Relaxed structures: C2/m SrBi2O4(100) on Fm-3m LiF(100)

3 cells of SrBi2O4(100) on 10 of LiF(100), with [001] along [01-3]; the film is strained by +3.9% and −3.6% in the plane and +0.4% along its normal. The learned potential PET-MAD placed the film on the substrate, for up to three pairs of terminations. DFT then relaxed up to 6 Å on each side of the interface, with the rest of the substrate held and the rest of the film rigid, and the same atoms of each slab alone.

The interface (24 Bi, 90 F, 90 Li, 48 O and 12 Sr atoms), relaxed in r2SCAN+rVV10:
264
Lattice="2.8046 5.6093 0 -11.2186 5.6093 0 0 0 50.4" pbc="T T F"
F -1.398 1.402 7.63
F -7.007 4.207 7.63
F -4.202 4.207 7.63
F -1.398 4.207 7.63
F 1.407 4.207 7.63
F -9.812 7.011 7.63
F -7.007 7.011 7.63
F -4.202 7.011 7.63
F -1.398 7.011 7.63
F -7.007 9.816 7.63
Li -2.803 2.803 7.712
Li 0.001 2.803 7.712
Li -8.412 5.607 7.712
Li -5.608 5.607 7.712
Li -2.803 5.607 7.712
Li 0.001 5.607 7.712
Li -8.412 8.412 7.712
Li -5.608 8.412 7.712
Li -2.803 8.412 7.712
Li -8.412 11.217 7.712
Li -1.398 1.404 9.646
Li -7.007 4.209 9.646
Li -4.203 4.209 9.646
Li -1.398 4.209 9.646
Li 1.407 4.209 9.646
Li -9.812 7.013 9.646
Li -7.007 7.013 9.646
Li -4.203 7.013 9.646
Li -1.398 7.013 9.646
Li -7.007 9.818 9.646
F -5.607 2.804 9.656
F -2.802 2.804 9.656
F 0.003 2.804 9.656
F -11.216 5.609 9.656
F -8.411 5.609 9.656
F -5.607 5.609 9.656
F -2.802 5.609 9.656
F 0.003 5.609 9.656
F -8.411 8.413 9.656
F -5.607 8.413 9.656
Li 0 0 11.645
F -1.402 1.402 11.645
Li -5.609 2.805 11.645
Li -2.805 2.805 11.645
Li 0 2.805 11.645
F -7.012 4.207 11.645
F -4.207 4.207 11.645
F -1.402 4.207 11.645
F 1.402 4.207 11.645
Li -8.414 5.609 11.645
Li -5.609 5.609 11.645
Li -2.805 5.609 11.645
Li 0 5.609 11.645
F -9.816 7.012 11.645
F -7.012 7.012 11.645
F -4.207 7.012 11.645
F -1.402 7.012 11.645
Li -8.414 8.414 11.645
Li -5.609 8.414 11.645
F -7.012 9.816 11.645
F 0 0 13.629
Li -1.402 1.402 13.629
F -5.609 2.805 13.629
F -2.805 2.805 13.629
F 0 2.805 13.629
Li -7.012 4.207 13.629
Li -4.207 4.207 13.629
Li -1.402 4.207 13.629
Li 1.402 4.207 13.629
F -8.414 5.609 13.629
F -5.609 5.609 13.629
F -2.805 5.609 13.629
F 0 5.609 13.629
Li -9.816 7.012 13.629
Li -7.012 7.012 13.629
Li -4.207 7.012 13.629
Li -1.402 7.012 13.629
F -8.414 8.414 13.629
F -5.609 8.414 13.629
Li -7.012 9.816 13.629
Li 0 0 15.612
F -1.402 1.402 15.612
Li -5.609 2.805 15.612
Li -2.805 2.805 15.612
Li 0 2.805 15.612
F -7.012 4.207 15.612
F -4.207 4.207 15.612
F -1.402 4.207 15.612
F 1.402 4.207 15.612
Li -8.414 5.609 15.612
Li -5.609 5.609 15.612
Li -2.805 5.609 15.612
Li 0 5.609 15.612
F -9.816 7.012 15.612
F -7.012 7.012 15.612
F -4.207 7.012 15.612
F -1.402 7.012 15.612
Li -8.414 8.414 15.612
Li -5.609 8.414 15.612
F -7.012 9.816 15.612
F 0 0 17.595
Li -1.402 1.402 17.595
F -5.609 2.805 17.595
F -2.805 2.805 17.595
F 0 2.805 17.595
Li -7.012 4.207 17.595
Li -4.207 4.207 17.595
Li -1.402 4.207 17.595
Li 1.402 4.207 17.595
F -8.414 5.609 17.595
F -5.609 5.609 17.595
F -2.805 5.609 17.595
F 0 5.609 17.595
Li -9.816 7.012 17.595
Li -7.012 7.012 17.595
Li -4.207 7.012 17.595
Li -1.402 7.012 17.595
F -8.414 8.414 17.595
F -5.609 8.414 17.595
Li -7.012 9.816 17.595
F -1.405 1.396 19.587
Li -2.798 2.799 19.581
Li 0 2.796 19.592
F -7.013 4.209 19.583
F -4.208 4.205 19.582
F -1.402 4.202 19.585
F 1.402 4.202 19.589
Li -8.423 5.613 19.587
Li -5.613 5.611 19.576
Li -2.799 5.601 19.58
Li 0.004 5.601 19.587
Li 2.799 5.607 19.591
F -9.817 7.007 19.589
F -7.013 7.012 19.585
F -4.207 7.011 19.582
F -1.402 7.01 19.584
Li -8.422 8.413 19.587
Li -5.615 8.417 19.579
Li -2.806 8.413 19.576
F -7.014 9.815 19.588
Li -1.385 1.406 21.6
F -2.807 2.799 21.571
F -0.006 2.787 21.578
Li -7.016 4.218 21.571
Li -4.209 4.203 21.563
Li -1.379 4.169 21.598
Li 1.376 4.171 21.602
F -8.416 5.61 21.585
F -5.609 5.61 21.562
F -2.802 5.601 21.562
F -0.006 5.598 21.573
F 2.801 5.6 21.584
Li -9.834 7.021 21.613
Li -7.024 7.012 21.576
Li -4.208 7.012 21.561
Li -1.4 7.005 21.563
F -8.416 8.408 21.579
F -5.608 8.419 21.561
F -2.807 8.413 21.561
Li -7.017 9.823 21.584
Li -5.605 2.809 23.499
Li -2.818 2.795 23.503
Li -5.601 5.622 23.504
Li -2.808 5.591 23.473
Li -0.019 5.598 23.494
Li -8.432 8.408 23.531
Li -5.598 8.425 23.479
Li -8.416 11.205 23.512
F -1.428 1.367 23.597
F -7.005 4.205 23.585
F -4.215 4.21 23.564
F -1.424 4.201 23.626
F 1.401 4.181 23.585
Li -8.387 5.61 23.579
F -9.803 6.988 23.635
F -6.996 7.02 23.564
F -4.206 7.016 23.565
F -1.407 7.009 23.566
F -7.015 9.815 23.591
Li -0.041 2.73 23.887
O -0.061 2.625 26.239
Bi 0.906 4.564 26.538
Bi -6.597 8.195 26.549
Bi -2.875 6.326 26.602
O -7.593 6.266 26.664
Bi -9.782 6.598 26.834
O -8.795 8.545 26.824
Bi -2.25 2.847 26.878
O -3.813 4.407 26.899
O -5.071 6.616 26.926
Bi -6.034 4.665 26.961
O -1.275 4.793 26.966
O 1.175 4.998 28.51
O -2.575 6.973 28.494
O -6.325 8.79 28.473
O -2.182 2.765 28.891
O -9.816 6.623 28.857
O -6.067 4.704 28.968
Sr -1.188 4.979 29.618
Sr -4.949 6.865 29.626
Sr -8.688 8.726 29.597
Sr -0.784 1.108 30.147
Sr -4.51 3.009 30.121
Sr -8.3 4.885 30.121
O 0.289 3.288 30.772
O -3.444 5.163 30.765
O -7.205 7.037 30.767
O -0.361 6.661 31.301
O -4.1 8.531 31.301
O -7.84 10.4 31.301
Bi 0.328 3.384 32.774
Bi -3.412 5.254 32.774
Bi -7.151 7.123 32.774
O -0.649 1.412 32.885
O -4.389 3.282 32.885
O -8.129 5.152 32.885
O -1.874 3.646 32.977
O -5.614 5.516 32.977
O -9.353 7.386 32.977
Bi -2.835 1.709 33.217
Bi -6.574 3.579 33.217
Bi -10.314 5.449 33.217
Bi -1.362 4.672 36.124
Bi -5.102 6.542 36.124
Bi -8.841 8.412 36.124
O -2.324 2.734 36.359
O -6.064 4.604 36.359
O -9.803 6.474 36.359
O 0.19 3.099 36.458
O -3.549 4.968 36.458
O -7.289 6.838 36.458
Bi -0.785 1.128 36.568
Bi -4.525 2.997 36.568
Bi -8.264 4.867 36.568
O -1.032 5.331 38.039
O -4.771 7.201 38.039
O -8.511 9.071 38.039
O -0.746 1.212 38.581
O -4.486 3.082 38.581
O -8.226 4.952 38.581
Sr 0.335 3.38 39.217
Sr -3.404 5.25 39.217
Sr -7.144 7.12 39.217
Sr -0.191 6.998 39.738
Sr -3.931 8.868 39.738
Sr -7.67 10.738 39.738
O -1.91 3.564 40.401
O -5.65 5.434 40.401
O -9.389 7.303 40.401
O 1.176 5.056 40.875
O -2.564 6.926 40.875
O -6.303 8.795 40.875
Bi -1.902 3.575 42.417
Bi -5.641 5.445 42.417
Bi -9.381 7.315 42.417
O -2.879 1.615 42.465
O -6.619 3.485 42.465
O -10.358 5.355 42.465
O -0.365 1.971 42.583
O -4.104 3.841 42.583
O -7.844 5.71 42.583
Bi 1.477 5.657 42.794
Bi -2.262 7.527 42.794
Bi -6.002 9.397 42.794

The strained slab of C2/m SrBi2O4(100) alone (24 Bi, 48 O and 12 Sr atoms), relaxed in r2SCAN+rVV10:
84
Lattice="2.8046 5.6093 0 -11.2186 5.6093 0 0 0 30.24" pbc="T T F"
Bi 0.849 4.405 6.986
Bi -2.89 6.275 6.986
Bi -6.63 8.145 6.986
O -0.109 2.488 7.215
O -3.848 4.358 7.216
O -7.588 6.228 7.215
O -1.331 4.718 7.347
O -5.071 6.588 7.347
O -8.81 8.458 7.347
Bi -2.312 2.757 7.4
Bi -6.052 4.627 7.4
Bi -9.791 6.497 7.4
O 1.168 5.045 8.889
O -2.571 6.915 8.889
O -6.311 8.785 8.889
O -2.297 2.788 9.41
O -6.037 4.658 9.41
O -9.776 6.528 9.41
Sr -1.21 4.964 10.049
Sr -4.95 6.834 10.049
Sr -8.69 8.704 10.049
Sr -0.802 1.103 10.588
Sr -4.541 2.973 10.588
Sr -8.281 4.842 10.588
O 0.281 3.276 11.213
O -3.458 5.146 11.213
O -7.198 7.015 11.213
O -0.373 6.631 11.748
O -4.113 8.501 11.748
O -7.852 10.37 11.748
Bi 0.315 3.354 13.221
Bi -3.424 5.224 13.221
Bi -7.164 7.093 13.221
O -0.662 1.382 13.332
O -4.402 3.252 13.332
O -8.141 5.122 13.332
O -1.887 3.617 13.424
O -5.626 5.486 13.424
O -9.366 7.356 13.424
Bi -2.847 1.679 13.664
Bi -6.587 3.549 13.664
Bi -10.327 5.419 13.664
Bi -1.375 4.642 16.571
Bi -5.114 6.512 16.571
Bi -8.854 8.382 16.571
O -2.337 2.704 16.805
O -6.077 4.574 16.805
O -9.816 6.444 16.805
O 0.178 3.069 16.904
O -3.562 4.939 16.904
O -7.301 6.808 16.904
Bi -0.798 1.098 17.015
Bi -4.537 2.967 17.015
Bi -8.277 4.837 17.015
O -1.044 5.301 18.486
O -4.784 7.171 18.486
O -8.523 9.041 18.486
O -0.759 1.182 19.028
O -4.498 3.052 19.028
O -8.238 4.922 19.028
Sr 0.323 3.35 19.664
Sr -3.417 5.22 19.664
Sr -7.156 7.09 19.664
Sr -0.204 6.969 20.185
Sr -3.943 8.838 20.185
Sr -7.683 10.708 20.185
O -1.923 3.534 20.848
O -5.662 5.404 20.848
O -9.402 7.274 20.848
O 1.163 5.026 21.322
O -2.576 6.896 21.322
O -6.316 8.765 21.322
O -2.892 1.586 22.912
O -6.631 3.455 22.912
Bi -1.914 3.546 22.864
O -10.371 5.325 22.912
Bi -5.654 5.415 22.864
Bi -9.393 7.285 22.864
O -0.377 1.941 23.029
O -4.117 3.811 23.029
O -7.856 5.681 23.029
Bi 1.465 5.627 23.24
Bi -2.275 7.497 23.24
Bi -6.014 9.367 23.24
